Relaxed structures from a DFT study of a free-standing (110) film of 6 cation layers cut from tetragonal (P42/nmc) Hf0.5Zr0.5O2; indexed on a 3.6 × 3.6 × 5.2 Å cell, Hf and Zr in alternate planes, with 4 H2O taken up on each face per 26 Å² cell

They can include metastable forms, forms that only their symmetry keeps from distorting, and reference structures, such as a clean host or a free molecule. Many lattices were held, and may come from another functional. Learned potentials proposed many of the starting structures, and made any amorphous part.

A film (16 H, 6 Hf, 32 O and 6 Zr atoms), relaxed in r2SCAN+rVV10:
60
Lattice="5.0625 0 0 0 5.1806 0 0 0 34.6" pbc="T T F"
H 4.648 3.503 7.001
H 3.064 3.55 6.986
O 3.838 3.068 7.327
O 1.299 4.259 7.303
H 1.235 0.036 7.396
H 1.371 3.946 8.25
H 3.618 1.702 8.848
H 3.994 3.93 8.912
H 0.224 0.185 9.716
H 2.32 2.739 9.736
O 3.489 1.679 9.807
O 1.615 3.438 9.821
O 4.172 4.239 9.825
O 0.938 0.865 9.853
Hf 0.035 2.554 10.988
Zr 2.531 5.157 10.964
O 3.918 1.05 12.169
O 1.388 1.527 12.242
O 3.733 3.626 12.218
O 1.193 4.1 12.222
Hf 2.546 2.603 13.519
Zr 0.01 5.178 13.5
O 1.251 1.049 14.789
O 3.795 1.551 14.756
O 1.292 3.626 14.78
O 3.823 4.129 14.774
Hf 0.011 2.578 16.032
Zr 2.537 5.176 16.036
O 3.813 1.043 17.29
O 1.279 1.558 17.305
O 3.81 3.612 17.297
O 1.282 4.126 17.312
Hf 2.543 2.592 18.57
Zr 0.006 5.174 18.566
O 1.292 1.04 19.827
O 3.823 1.544 19.822
O 1.263 3.618 19.846
O 3.783 4.121 19.813
Hf 0.016 2.564 21.084
Zr 2.54 5.17 21.103
O 3.726 1.066 22.38
O 1.203 1.538 22.383
O 3.92 3.638 22.36
O 1.387 4.115 22.433
Zr 0 0.006 23.637
Hf 2.568 2.608 23.614
O 3.47 4.297 24.75
O 1.643 0.922 24.775
O 4.148 1.724 24.781
O 0.959 3.483 24.795
H 4.852 2.422 24.867
H 2.756 4.977 24.885
H 1.464 1.23 25.689
H 1.088 3.459 25.754
H 3.903 1.21 26.351
H 3.767 5.117 27.201
O 3.832 0.894 27.297
O 1.308 2.085 27.273
H 0.534 1.602 27.614
H 2.118 1.649 27.6

A film (16 H, 6 Hf, 32 O and 6 Zr atoms), relaxed in r2SCAN+rVV10:
60
Lattice="5.0625 0 0 0 5.1806 0 0 0 35.1" pbc="T T F"
H 3.378 4.102 7.009
H 2.663 2.885 7.645
O 3.517 3.379 7.627
H 0.185 2.449 7.669
O 1.082 2.125 7.854
H 1.005 1.592 8.687
H 1.405 3.517 9.357
H 3.895 4.041 9.357
H 0.165 0.225 10.16
H 2.719 2.391 10.22
O 0.87 0.92 10.285
O 3.425 1.707 10.334
O 1.566 3.494 10.31
O 4.119 4.278 10.276
Zr 2.506 0.04 11.436
Hf 5.017 2.578 11.466
O 3.88 1.077 12.709
O 1.349 1.552 12.695
O 3.679 3.664 12.678
O 1.148 4.122 12.666
Zr 0.003 0.003 13.981
Hf 2.532 2.599 13.987
O 1.28 3.633 15.245
O 3.812 4.135 15.246
O 1.244 1.058 15.254
O 3.774 1.564 15.258
Zr 2.534 0.009 16.511
Hf 0.002 2.595 16.508
O 3.799 1.054 17.78
O 1.268 1.571 17.777
O 3.798 3.626 17.77
O 1.27 4.14 17.783
Zr 0 0.006 19.044
Hf 2.535 2.601 19.046
O 1.286 1.054 20.302
O 3.815 1.558 20.304
O 1.255 3.632 20.32
O 3.774 4.135 20.29
Zr 2.534 0.005 21.581
Hf 0.008 2.582 21.561
O 3.909 3.656 22.836
O 3.714 1.083 22.862
O 1.193 1.555 22.86
O 1.376 4.132 22.909
Zr 5.053 0.025 24.116
Hf 2.558 2.627 24.092
O 3.46 4.316 25.227
O 1.632 0.942 25.254
O 4.137 1.744 25.262
H 4.841 2.442 25.346
O 0.949 3.503 25.271
H 2.747 4.996 25.363
H 1.454 1.252 26.167
H 1.078 3.48 26.231
H 3.893 1.232 26.833
O 1.298 2.108 27.747
H 3.758 5.141 27.686
O 3.822 0.918 27.779
H 0.523 1.627 28.091
H 2.107 1.674 28.076

A film (16 H, 6 Hf, 32 O and 6 Zr atoms), relaxed in r2SCAN+rVV10:
60
Lattice="5.0625 0 0 0 5.1806 0 0 0 34.8" pbc="T T F"
H 4.631 3.51 7.024
H 3.048 3.557 7.008
O 1.282 4.266 7.323
H 1.217 0.043 7.417
O 3.821 3.076 7.352
H 1.352 3.951 8.268
H 3.597 1.703 8.871
H 3.973 3.932 8.935
H 0.202 0.187 9.738
O 3.467 1.681 9.831
H 2.297 2.741 9.756
O 1.592 3.44 9.84
O 4.15 4.242 9.849
O 0.916 0.868 9.872
Hf 0.013 2.556 11.01
Zr 2.508 5.159 10.985
O 3.894 1.05 12.192
O 3.712 3.626 12.241
O 1.171 4.1 12.242
O 1.364 1.527 12.264
Hf 2.526 2.6 13.54
Zr 5.05 5.176 13.522
O 1.23 1.045 14.812
O 3.774 1.548 14.779
O 1.271 3.622 14.801
O 3.803 4.126 14.799
Hf 5.054 2.575 16.055
Zr 2.515 5.172 16.059
O 3.792 1.038 17.313
O 1.257 1.553 17.33
O 3.789 3.608 17.321
O 1.26 4.122 17.333
Hf 2.525 2.585 18.594
Zr 5.047 5.171 18.589
O 3.806 1.541 19.843
O 3.765 4.115 19.84
O 1.272 1.033 19.854
O 1.244 3.61 19.867
Hf 5.059 2.561 21.112
Zr 2.516 5.157 21.124
O 3.703 1.055 22.396
O 1.181 1.531 22.416
O 3.898 3.634 22.39
O 1.365 4.107 22.454
Hf 2.562 2.586 23.64
Zr 5.045 0.01 23.661
O 1.634 0.895 24.783
O 4.129 1.711 24.783
O 0.942 3.47 24.845
O 3.446 4.287 24.787
H 2.748 5.007 24.832
H 4.833 2.388 24.953
H 1.541 1.071 25.741
H 1.196 3.662 25.759
H 3.122 3.977 26.465
O 2.628 3.84 27.312
O 1.543 1.36 27.526
H 1.949 2.259 27.563
H 2.341 4.726 27.587
H 0.627 1.481 27.792
